Relaxed structures from a DFT study of these cases:
- an O vacancy with added NH near the interface of amorphous Al2O3 on amorphous InGaZnO4
- an O vacancy near the interface of amorphous Al2O3 on amorphous InGaZnO4

They can include metastable forms and reference structures, such as a clean host or a free molecule. Learned potentials proposed many of the starting structures, and made any amorphous part.

A periodic cell (Al52Ga20HIn20NO157Zn20, charge +2), relaxed in r2SCAN:
271
Lattice="11 0 0 0 11 0 0 0 25.6374" pbc="T T T"
O 7.573 9.474 0.231
O 0.294 9.931 0.231
Ga 8.292 3.699 0.31
In 2.575 3.953 0.499
Zn 6.92 0.248 0.606
O 5.688 7.193 0.618
Zn 3.547 0.563 0.68
Ga 5.709 5.312 1.033
O 9.017 5.284 1.009
In 9.434 9.078 0.988
In 10.979 6.143 1.136
In 3.593 7.517 1.075
O 1.415 7.729 1.133
O 5.901 3.214 1.193
O 3.862 5.373 1.37
Zn 10.94 2.933 1.645
O 3.348 9.848 1.611
O 0.433 1.01 1.728
O 3.128 2.221 1.668
O 9.039 2.64 1.672
Zn 1.476 9.652 1.816
O 0.944 4.485 2.178
O 5.85 0.271 2.323
O 9.659 7.528 2.474
O 8.852 10.544 2.455
Ga 5.763 2.103 2.585
O 6.425 5.623 2.797
Zn 8.445 5.8 2.819
Ga 10.399 0.332 3.046
O 4.325 7.747 3.088
Ga 2.827 2.071 3.456
O 0.409 9.752 3.465
In 4.224 9.927 3.511
Zn 8.796 2.85 3.576
O 1.062 6.741 3.711
Zn 4.941 4.767 3.825
O 7.091 1.995 3.92
O 4.59 2.726 3.902
Ga 10.74 7.995 3.904
In 7.398 10.861 3.947
Ga 1.342 4.897 3.971
O 2.913 0.437 4.242
O 9.329 4.582 4.173
Zn 2.886 7.145 4.259
In 6.041 7.392 4.267
O 1.587 3.03 4.366
O 10.068 1.441 4.468
O 3.202 5.215 4.56
O 5.96 9.51 4.576
O 7.953 7.049 4.923
Zn 1.561 10.238 5.019
O 2.917 8.883 5.078
O 6.167 4.419 5.375
Ga 5.75 2.619 5.499
Zn 0.21 3.025 5.73
O 10.631 8.254 5.7
O 8.432 10.216 5.672
In 8.271 5.148 5.828
O 0.885 4.994 5.912
O 5.023 6.912 6.074
In 9.764 0.6 6.443
O 6.854 1.529 6.452
In 2.839 4.207 6.466
In 8.7 8.268 6.564
O 4.223 2.513 6.661
Zn 0.315 6.652 6.694
O 0.802 10.852 6.696
In 3.874 8.4 6.869
Zn 2.833 1.094 7.037
O 9.809 2.677 7.012
O 4.284 10.51 7.147
O 1.565 2.671 7.287
Zn 5.645 5.539 7.322
O 9.44 6.362 7.337
In 6.547 10.72 7.404
O 7.396 4.598 7.618
O 1.753 7.803 7.554
O 7.069 8.737 7.75
Ga 0.843 9.416 7.875
In 7.912 2.614 8.075
O 4.037 4.662 8.135
O 8.482 0.491 8.17
O 10.146 9.117 8.598
Ga 4.474 2.815 8.685
In 0.152 3.064 8.84
Zn 8.426 5.61 8.933
O 4.229 8.441 8.971
Ga 4.005 10.36 9.046
O 3.41 1.216 9.058
O 6.181 2.309 9.132
O 5.987 6.194 9.254
O 2.045 9.879 9.262
O 9.207 3.774 9.524
Zn 2.313 7.803 9.535
O 0.035 1.141 9.6
In 6.322 8.239 9.646
O 5.834 10.449 9.589
In 9.442 10.904 9.891
Zn 1.768 0.594 10.122
Ga 10.013 7.948 10.102
Ga 4.656 5.369 10.215
O 8.358 7.113 10.203
O 1.321 3.95 10.328
O 0.559 7.051 10.301
O 4.28 3.571 10.458
Zn 6.255 1.092 10.63
O 3.21 6.53 10.695
O 8.178 1.103 11.014
Ga 2.721 3.145 11.332
O 9.865 9.397 11.304
In 8.661 3.039 11.415
In 1.365 5.663 11.629
O 2.294 1.421 11.752
O 5.429 5.965 11.941
Zn 7.453 6.364 11.927
Ga 4.267 7.56 11.948
O 5.9 8.559 11.92
O 3.339 9.34 11.902
O 5.2 1.2 12.235
H 9.727 0.887 12.31
O 8.124 4.665 12.456
Zn 4.893 10.35 12.51
O 10.373 2.762 12.59
O 2.724 4.394 12.661
N 10.339 1.345 12.986
Ga 9.797 8.835 13.057
Ga 1.234 1.121 13.195
O 8.259 7.753 13.175
O 0.532 8.052 13.332
Zn 4.377 4.968 13.4
O 0.216 5.376 13.408
Ga 2.259 8.948 13.379
O 3.297 7.237 13.461
Ga 5.875 2.033 13.691
O 7.721 2.179 13.727
Ga 6.673 8.451 13.779
O 5.844 3.851 13.981
O 1.509 10.559 14
Al 7.728 4.035 14.084
O 6.195 10.184 14.098
Al 10.976 3.793 14.151
O 1.183 2.515 14.322
Al 0.505 6.708 14.534
O 9.537 9.929 14.495
In 9.22 1.1 14.897
O 9.363 3.668 14.932
O 7.472 5.544 15.056
O 3.112 9.107 15.122
O 5.751 7.581 15.217
Al 3.625 7.407 15.323
O 5.304 1.448 15.394
O 4.147 5.649 15.385
O 1.914 6.614 15.534
O 10.143 7.141 15.533
Al 6.136 10.916 15.704
Al 1.98 10.308 15.77
O 3.088 3.357 15.894
Al 5.846 5.665 15.851
Al 9.849 8.917 15.935
O 0.631 4.221 15.993
Al 1.442 2.473 16.113
Al 2.454 4.988 16.075
Al 8.588 6.458 16.125
O 7.795 0.26 16.247
O 2.25 0.93 16.311
O 8.215 8.262 16.348
O 0.434 9.58 16.414
O 10.567 1.84 16.492
Al 4.608 2.736 16.468
Al 9.81 3.524 16.726
O 5.768 4.074 16.806
O 5.496 9.711 16.808
Al 6.545 8.23 16.935
O 8.923 5.087 17.229
O 8.081 2.729 17.279
O 6.709 6.402 17.349
O 3.901 7.587 17.285
Al 7.296 4.239 17.665
O 2.696 10.076 17.668
Al 7.884 1.081 17.827
O 2.462 5.187 17.839
Al 4.165 9.229 17.86
O 4.288 1.883 17.959
O 1.546 2.556 18.061
Al 0.935 9.522 18.142
Al 2.622 1.001 18.166
Al 2.72 6.819 18.386
O 10.325 3.474 18.524
O 1.363 7.886 18.588
O 6.462 0.479 18.668
Al 10.891 1.748 18.654
Al 1.154 4.266 18.697
O 6.757 8.486 18.718
O 10.208 9.058 18.689
O 0.888 0.182 18.832
O 9.33 0.765 18.771
O 0.114 5.703 18.948
Al 7.208 6.772 19.157
Al 9.452 5.009 19.254
O 8.938 6.793 19.347
Al 10.686 7.397 19.331
O 7.468 4.693 19.355
Al 5.093 1.458 19.507
O 4.54 9.287 19.636
Al 9.466 10.275 19.713
Al 6.369 9.929 19.819
O 3.321 0.814 19.904
O 3.467 6.692 19.975
O 5.95 6.355 20.338
O 0.461 1.901 20.45
O 1.905 4.208 20.369
O 5.974 2.761 20.462
O 7.973 10.168 20.545
Al 0.975 0.185 20.734
Al 6.151 4.589 20.792
Al 4.851 7.722 20.759
O 2.026 9.714 20.843
O 5.553 0.305 20.909
O 9.77 4.671 20.977
Al 3.73 10.387 20.977
Al 2.961 5.442 21.1
O 0.085 7.437 21.059
O 10.43 10.395 21.129
Al 1.312 2.965 21.5
O 6.21 8.736 21.468
O 4.397 4.551 21.657
Al 6.595 1.626 21.821
Al 0.069 5.739 21.848
Al 1.647 8.148 21.789
O 3.619 8.274 21.999
O 8.258 2.315 22.241
O 1.843 6.27 22.181
Al 7.588 9.59 22.165
O 7.185 4.833 22.303
Al 8.853 4.152 22.401
O 1.012 0.471 22.548
O 2.714 2.441 22.512
O 0.474 3.967 22.651
O 3.853 10.903 22.777
Al 4.156 3.352 22.933
Al 10.614 10.241 22.898
O 7 0.09 23.03
O 9.066 9.06 23.016
O 5.612 2.364 23.141
O 9.81 5.892 23.14
Al 2.48 0.85 23.318
O 0.782 8.863 23.284
O 5.037 6.456 23.571
Al 4.16 7.928 23.626
Al 6.581 5.755 23.696
Al 5.346 10.841 23.737
Al 9.297 7.435 23.761
Al 8.703 1.697 23.856
O 10.004 0.526 24.203
O 9.31 3.507 24.195
O 7.595 7.149 24.198
O 5.379 9.135 24.24
Al 0.086 3.968 24.334
O 4.075 3.485 24.703
O 2.854 8.064 24.771
O 2.151 0.574 24.983
Al 5.722 2.652 25.027
Al 1.072 8.402 25.007
O 6.681 4.592 25.084
O 5.193 0.816 25.235
O 7.511 1.943 25.179
O 1.031 5.167 25.201
O 10.3 7.66 25.217
Al 6.568 8.222 25.18
O 0.565 2.614 25.366
Al 0.445 0.778 25.5

A periodic cell (Al52Ga20HIn20NO157Zn20, charge +2), relaxed in r2SCAN:
271
Lattice="11 0 0 0 11 0 0 0 25.6374" pbc="T T T"
O 0.291 9.942 0.245
Ga 8.282 3.709 0.31
O 7.585 9.487 0.252
In 2.575 3.973 0.499
O 5.687 7.2 0.604
Zn 6.911 0.25 0.655
Zn 3.541 0.58 0.681
Ga 5.708 5.324 1.036
O 9.012 5.303 0.982
In 9.438 9.11 1.044
In 10.976 6.161 1.127
In 3.598 7.543 1.085
O 1.421 7.742 1.128
O 5.91 3.234 1.193
O 3.861 5.395 1.364
Zn 10.936 2.938 1.648
O 3.355 9.867 1.617
O 0.407 1.016 1.747
O 3.109 2.239 1.652
O 9.028 2.668 1.681
Zn 1.484 9.667 1.826
O 0.92 4.505 2.183
O 5.862 0.301 2.357
O 9.671 7.528 2.489
O 8.852 10.56 2.545
Ga 5.812 2.124 2.591
O 6.436 5.645 2.8
Zn 8.452 5.796 2.795
Ga 10.411 0.352 3.115
O 4.355 7.787 3.089
Ga 2.875 2.088 3.447
O 0.427 9.759 3.474
In 4.285 9.974 3.5
Zn 8.844 2.86 3.597
O 1.104 6.782 3.71
Zn 4.968 4.787 3.843
O 7.121 2.041 3.937
O 4.627 2.752 3.89
Ga 10.748 8.003 3.924
Ga 1.35 4.939 3.96
In 7.47 10.931 4.135
O 2.94 0.458 4.247
O 9.311 4.618 4.175
Zn 2.919 7.198 4.287
In 6.078 7.444 4.26
O 1.669 3.075 4.368
O 10.107 1.479 4.533
O 3.222 5.263 4.545
O 6.012 9.547 4.578
O 7.962 7.125 4.982
Zn 1.585 10.236 5.007
O 2.988 8.929 5.109
O 6.172 4.416 5.403
Ga 5.809 2.595 5.501
Zn 0.177 2.943 5.623
O 10.673 8.246 5.714
O 8.634 10.257 5.745
In 8.252 5.206 5.825
O 0.851 4.973 5.883
O 5.066 6.938 6.072
O 6.962 1.47 6.411
In 2.827 4.164 6.359
O 4.226 2.475 6.592
Zn 0.321 6.64 6.667
In 8.725 8.349 6.651
O 0.89 10.852 6.721
In 9.821 0.569 6.759
In 3.969 8.447 6.888
Zn 2.824 1.03 6.982
O 9.825 2.672 7.028
O 1.579 2.644 7.197
Zn 5.609 5.515 7.289
O 9.417 6.381 7.306
O 4.307 10.542 7.257
O 1.812 7.759 7.538
O 7.373 4.606 7.636
O 7.045 8.911 7.825
Ga 0.862 9.35 7.826
In 6.501 10.942 7.764
In 7.932 2.657 8.084
O 3.989 4.635 8.086
O 10.148 9.034 8.428
O 8.49 0.587 8.531
Ga 4.372 2.798 8.579
In 0.23 3.147 8.721
O 6.059 2.098 8.867
Zn 8.379 5.742 8.87
O 3.308 1.244 9.042
O 4.215 8.444 9.01
Ga 3.908 10.353 9.136
O 5.96 6.203 9.236
O 1.989 9.864 9.284
O 9.326 3.975 9.376
O 10.961 1.233 9.5
Zn 2.278 7.771 9.513
In 6.297 8.266 9.654
O 5.672 10.503 9.863
Zn 1.659 0.625 10.045
Ga 9.977 8.085 10.023
Ga 4.64 5.342 10.181
O 8.33 7.186 10.196
O 1.335 3.97 10.293
O 0.498 7.119 10.339
O 4.321 3.515 10.412
In 9.412 0.4 10.563
Zn 6.004 1.385 10.645
O 3.183 6.492 10.667
O 7.873 1.692 11.15
Ga 2.722 3.116 11.294
In 8.942 3.466 11.276
O 9.782 9.472 11.295
In 1.351 5.672 11.604
O 2.22 1.409 11.696
O 5.394 5.926 11.918
Zn 7.39 6.452 11.908
Ga 4.237 7.528 11.925
O 5.895 8.496 11.947
O 3.332 9.297 11.874
O 5.036 1.226 12.289
Zn 4.925 10.321 12.379
O 10.384 2.756 12.534
O 8.078 4.76 12.5
O 2.721 4.365 12.626
N 10.225 1.24 12.718
H 7.78 1.748 12.731
Ga 9.795 8.81 13.024
Ga 1.098 1.074 13.098
O 8.244 7.762 13.186
O 0.514 8.015 13.307
Zn 4.349 4.982 13.397
O 0.178 5.325 13.376
O 3.275 7.205 13.445
Ga 2.244 8.939 13.353
Ga 5.678 2.034 13.749
O 7.601 2.015 13.693
Ga 6.655 8.454 13.8
O 5.842 3.83 13.981
O 1.485 10.547 13.966
Al 10.942 3.732 14.125
Al 7.683 4.064 14.074
O 6.179 10.197 14.07
O 1.11 2.422 14.304
Al 0.472 6.664 14.502
O 9.55 9.871 14.49
In 9.327 0.997 14.801
O 9.286 3.568 14.876
O 7.437 5.534 15.071
O 3.08 9.083 15.103
O 5.737 7.573 15.226
Al 3.587 7.386 15.311
O 4.128 5.629 15.371
O 5.274 1.44 15.455
O 1.882 6.577 15.502
O 10.127 7.1 15.524
Al 1.957 10.296 15.74
Al 6.145 10.905 15.691
O 3.056 3.331 15.865
O 0.584 4.181 15.939
Al 5.816 5.677 15.879
Al 9.853 8.873 15.936
Al 1.406 2.429 16.088
Al 2.412 4.958 16.053
Al 8.568 6.44 16.132
O 7.812 0.261 16.193
O 2.238 0.904 16.313
O 8.211 8.245 16.348
O 0.426 9.56 16.408
O 10.539 1.801 16.459
Al 4.563 2.739 16.513
Al 9.755 3.467 16.704
O 5.731 4.076 16.823
O 5.491 9.7 16.794
Al 6.545 8.227 16.939
O 8.899 5.049 17.202
O 8.045 2.708 17.266
O 3.881 7.566 17.268
O 6.7 6.397 17.355
Al 7.273 4.216 17.67
O 2.688 10.055 17.668
Al 7.879 1.051 17.793
O 2.436 5.164 17.815
Al 4.157 9.21 17.85
O 4.248 1.888 17.992
O 1.516 2.536 18.043
Al 0.932 9.502 18.139
Al 2.597 0.974 18.173
Al 2.71 6.793 18.378
O 10.295 3.444 18.505
O 6.448 0.466 18.644
O 1.349 7.856 18.569
Al 10.874 1.729 18.666
Al 1.139 4.239 18.695
O 6.759 8.479 18.714
O 10.204 9.039 18.687
O 0.876 0.166 18.827
O 9.318 0.742 18.754
O 0.099 5.672 18.939
Al 7.202 6.764 19.158
Al 9.438 4.981 19.252
O 8.932 6.77 19.321
Al 10.68 7.373 19.322
O 7.462 4.674 19.354
Al 5.079 1.438 19.517
O 4.536 9.265 19.625
Al 9.46 10.259 19.71
Al 6.361 9.919 19.816
O 3.299 0.78 19.917
O 3.46 6.673 19.967
O 5.942 6.339 20.33
O 0.454 1.892 20.446
O 1.899 4.191 20.362
O 5.965 2.745 20.462
O 7.966 10.161 20.54
Al 0.976 0.172 20.731
Al 6.141 4.574 20.796
Al 4.848 7.706 20.76
O 2.005 9.687 20.83
O 5.548 0.287 20.9
O 9.759 4.663 20.98
O 0.074 7.42 21.048
Al 3.716 10.346 20.988
Al 2.952 5.427 21.098
O 10.423 10.394 21.125
Al 1.305 2.954 21.504
O 6.211 8.722 21.457
O 4.389 4.536 21.652
Al 6.592 1.613 21.823
Al 1.629 8.137 21.79
Al 0.058 5.733 21.854
O 3.619 8.291 21.989
O 8.25 2.311 22.242
O 1.839 6.267 22.175
Al 7.581 9.583 22.163
O 7.176 4.833 22.302
Al 8.839 4.145 22.405
O 1.015 0.461 22.538
O 2.708 2.435 22.514
O 0.473 3.966 22.651
O 3.851 10.898 22.782
Al 4.152 3.344 22.936
Al 10.606 10.242 22.897
O 6.993 0.087 23.022
O 9.061 9.062 23.012
O 5.604 2.35 23.141
O 9.807 5.9 23.145
Al 2.475 0.844 23.322
O 0.77 8.857 23.284
O 5.03 6.466 23.53
Al 4.163 7.944 23.623
Al 6.573 5.767 23.691
Al 5.346 10.852 23.747
Al 9.296 7.443 23.776
Al 8.699 1.698 23.862
O 10.004 0.529 24.198
O 9.304 3.509 24.188
O 7.589 7.159 24.195
O 5.392 9.142 24.239
Al 0.08 3.969 24.336
O 4.075 3.489 24.703
O 2.857 8.084 24.767
O 2.14 0.578 24.985
Al 5.722 2.656 25.032
Al 1.07 8.417 25.014
O 6.673 4.602 25.074
O 5.195 0.82 25.246
O 7.509 1.946 25.184
O 1.028 5.17 25.197
O 10.291 7.682 25.233
Al 6.582 8.239 25.19
O 0.551 2.616 25.37
Al 0.436 0.784 25.517

A periodic cell (Al52Ga20HIn20NO157Zn20), relaxed in r2SCAN:
271
Lattice="11 0 0 0 11 0 0 0 25.6374" pbc="T T T"
O 7.573 9.482 0.216
O 0.277 9.922 0.248
Ga 8.301 3.759 0.302
In 2.573 3.95 0.489
Zn 6.936 0.252 0.656
Zn 3.54 0.539 0.66
O 5.709 7.203 0.671
In 9.41 9.087 1.04
Ga 5.695 5.31 1.06
O 8.97 5.334 1.092
In 3.575 7.514 1.075
O 1.388 7.723 1.133
O 5.846 3.227 1.167
In 10.95 6.146 1.155
O 3.841 5.387 1.314
O 3.087 2.199 1.636
O 9.085 2.667 1.6
Zn 10.99 2.901 1.634
O 3.345 9.821 1.594
O 0.415 0.978 1.738
Zn 1.469 9.641 1.841
O 0.931 4.48 2.183
O 5.838 0.28 2.347
O 9.66 7.546 2.529
O 8.808 10.596 2.458
Ga 5.801 2.112 2.56
O 6.392 5.554 2.85
Zn 8.45 5.822 2.945
Ga 10.382 0.296 3.08
O 4.282 7.702 3.089
Ga 2.847 2.012 3.43
Zn 8.859 2.877 3.497
O 0.418 9.73 3.509
In 4.274 9.88 3.487
O 1.068 6.718 3.727
O 7.162 2.091 3.818
O 4.6 2.671 3.884
Zn 4.984 4.684 3.942
Ga 1.346 4.876 3.976
Ga 10.746 7.981 3.969
In 7.381 10.913 4.109
O 2.911 0.356 4.174
O 9.369 4.548 4.246
Zn 2.882 7.121 4.302
In 6.022 7.317 4.269
O 1.646 3.009 4.353
O 10.117 1.464 4.478
O 6.029 9.384 4.46
O 3.216 5.184 4.57
O 7.929 6.894 4.949
Zn 1.613 10.177 5.062
O 2.978 8.834 5.158
O 8.776 10.046 5.444
Ga 5.752 2.42 5.48
O 6.178 4.238 5.498
Zn 0.153 2.939 5.645
O 10.656 8.111 5.773
O 6.627 0.894 5.944
O 0.868 4.897 5.921
In 8.27 4.999 5.929
O 5.071 6.829 6.119
In 9.796 0.515 6.449
In 2.825 4.032 6.381
In 8.656 8.223 6.545
O 4.201 2.325 6.598
Zn 0.283 6.528 6.75
O 0.822 10.713 6.755
O 9.78 2.594 7.026
In 3.895 8.286 6.965
Zn 2.809 0.911 7.113
O 1.547 2.485 7.151
Zn 5.653 5.385 7.344
O 4.176 10.383 7.347
O 9.368 6.308 7.36
O 1.75 7.673 7.635
In 6.368 10.799 7.658
O 7.427 4.405 7.752
O 7.074 8.794 7.795
Ga 0.828 9.281 7.949
O 4.023 4.5 8.037
O 8.455 0.403 8.108
In 8.123 2.545 8.445
Ga 4.465 2.699 8.559
O 6.132 1.861 8.673
O 10.149 9.031 8.718
In 0.284 3.021 8.754
Zn 8.437 5.589 8.99
O 3.38 1.157 9.124
O 4.244 8.306 9.063
O 5.996 6.093 9.244
Ga 3.925 10.193 9.286
O 1.99 9.757 9.382
O 9.46 3.889 9.535
O 10.983 1.115 9.554
Zn 2.276 7.594 9.602
In 6.374 8.133 9.678
O 5.78 10.359 9.812
In 9.412 10.849 9.894
O 1.692 3.885 9.995
Zn 1.692 0.535 10.117
Ga 4.733 5.28 10.307
O 8.331 7.047 10.31
Ga 9.995 7.892 10.289
O 4.582 3.415 10.37
O 0.508 6.914 10.393
Zn 6.235 1.238 10.559
O 8.211 1.52 10.599
O 3.24 6.394 10.746
Ga 2.928 3.023 11.16
O 9.677 9.377 11.379
In 9.143 3.152 11.516
In 1.238 5.314 11.579
O 2.286 1.407 11.687
O 3.558 9.357 11.766
O 5.425 5.864 12.007
Ga 4.322 7.472 11.963
O 6.071 8.385 11.987
Zn 7.463 6.326 12.117
O 5.345 1.106 12.212
H 9.641 0.898 12.255
O 10.946 3.573 12.266
O 7.989 4.523 12.427
Zn 5.242 10.215 12.353
O 2.83 4.226 12.523
N 10.341 0.632 12.939
Ga 1.099 1.329 13.065
Ga 10.378 9.713 13.125
O 0.729 8.433 13.35
Ga 2.517 9.18 13.326
Zn 4.37 4.826 13.447
O 0.518 5.669 13.536
O 3.369 7.406 13.498
Ga 5.961 1.894 13.712
O 8.191 7.27 13.706
O 7.825 2.102 13.823
O 1.717 10.798 13.923
O 5.813 3.68 13.966
Ga 6.791 8.362 13.955
Al 0.05 4.038 14.059
Al 7.673 3.957 14.089
O 6.312 10.115 14.133
O 1.011 2.57 14.339
Al 0.672 7.071 14.528
O 9.436 9.852 14.695
O 9.418 3.907 14.801
In 9.319 1.017 14.919
O 3.231 9.259 15.14
O 7.293 5.348 15.189
O 4.088 5.668 15.319
Al 3.678 7.508 15.336
O 5.693 7.566 15.338
O 5.295 1.381 15.405
O 10.275 7.241 15.55
Al 8.643 6.498 15.6
O 1.979 6.802 15.643
Al 2.03 10.436 15.688
Al 6.192 10.886 15.733
O 3.053 3.413 15.855
O 0.652 4.316 16.024
Al 5.718 5.69 15.962
Al 1.398 2.559 16.093
Al 2.421 5.079 16.061
Al 9.843 8.893 16.131
O 7.811 0.319 16.295
O 2.209 1.022 16.33
O 8.17 8.147 16.34
O 0.514 9.651 16.336
Al 4.574 2.742 16.419
O 10.524 1.947 16.479
Al 9.798 3.686 16.638
O 5.667 4.08 16.858
O 5.557 9.714 16.859
Al 6.538 8.165 16.995
O 8.93 5.267 17.105
O 8.066 2.882 17.196
O 3.898 7.659 17.311
Al 7.292 4.444 17.536
O 6.511 6.365 17.49
O 2.732 10.182 17.69
Al 7.868 1.244 17.797
O 2.47 5.25 17.835
O 4.26 1.915 17.937
Al 4.177 9.297 17.854
O 1.519 2.622 18.066
Al 0.977 9.611 18.056
Al 2.607 1.079 18.155
Al 2.69 6.893 18.364
O 10.306 3.577 18.473
O 10.143 9.127 18.482
Al 10.861 1.843 18.619
O 1.347 7.99 18.59
O 6.471 0.582 18.664
Al 1.136 4.34 18.657
O 0.85 0.232 18.806
O 9.303 0.876 18.76
O 6.776 8.509 18.759
O 0.121 5.789 18.936
Al 9.441 5.091 19.199
Al 7.206 6.782 19.181
O 7.49 4.76 19.309
Al 10.666 7.476 19.285
O 8.938 6.868 19.394
Al 5.094 1.537 19.478
O 4.547 9.356 19.636
Al 9.459 10.34 19.623
Al 6.376 9.993 19.786
O 3.292 0.911 19.915
O 3.454 6.75 19.955
O 1.882 4.256 20.348
O 0.429 1.942 20.431
O 5.955 6.398 20.395
O 5.981 2.817 20.461
O 7.985 10.223 20.513
Al 0.974 0.225 20.692
Al 4.847 7.777 20.747
Al 6.169 4.63 20.772
O 5.542 0.369 20.884
O 9.77 4.717 20.934
O 2.061 9.773 20.851
Al 3.747 10.488 20.948
O 0.092 7.519 21.016
O 10.445 10.377 21.047
Al 2.95 5.486 21.07
Al 1.29 3.009 21.471
O 6.194 8.803 21.473
O 4.377 4.587 21.648
Al 6.593 1.669 21.814
Al 0.043 5.805 21.79
Al 1.658 8.19 21.769
O 3.61 8.249 22.013
Al 7.591 9.634 22.13
O 8.264 2.345 22.247
O 1.81 6.295 22.152
O 7.193 4.853 22.301
Al 8.879 4.197 22.379
O 0.984 0.496 22.514
O 2.685 2.469 22.503
O 0.426 3.979 22.635
Al 10.607 10.255 22.843
O 3.855 10.937 22.765
Al 4.14 3.376 22.914
O 6.984 0.115 23.011
O 9.062 9.093 22.981
O 5.606 2.401 23.13
O 9.787 5.949 23.087
Al 2.455 0.864 23.296
O 0.77 8.886 23.277
O 5.03 6.452 23.636
Al 4.143 7.919 23.637
Al 6.584 5.765 23.699
Al 9.281 7.475 23.75
Al 5.343 10.837 23.735
Al 8.7 1.726 23.866
O 9.998 0.538 24.185
O 9.311 3.547 24.208
O 7.584 7.173 24.189
Al 0.098 3.945 24.326
O 5.353 9.135 24.258
O 4.059 3.483 24.686
O 2.826 8.057 24.77
O 2.136 0.538 24.957
Al 5.711 2.648 25.016
Al 1.043 8.41 25.008
O 6.697 4.618 25.096
O 5.193 0.815 25.23
O 7.5 1.957 25.178
O 0.998 5.156 25.213
O 10.269 7.673 25.22
Al 6.554 8.224 25.194
O 0.586 2.588 25.345
Al 0.435 0.753 25.498
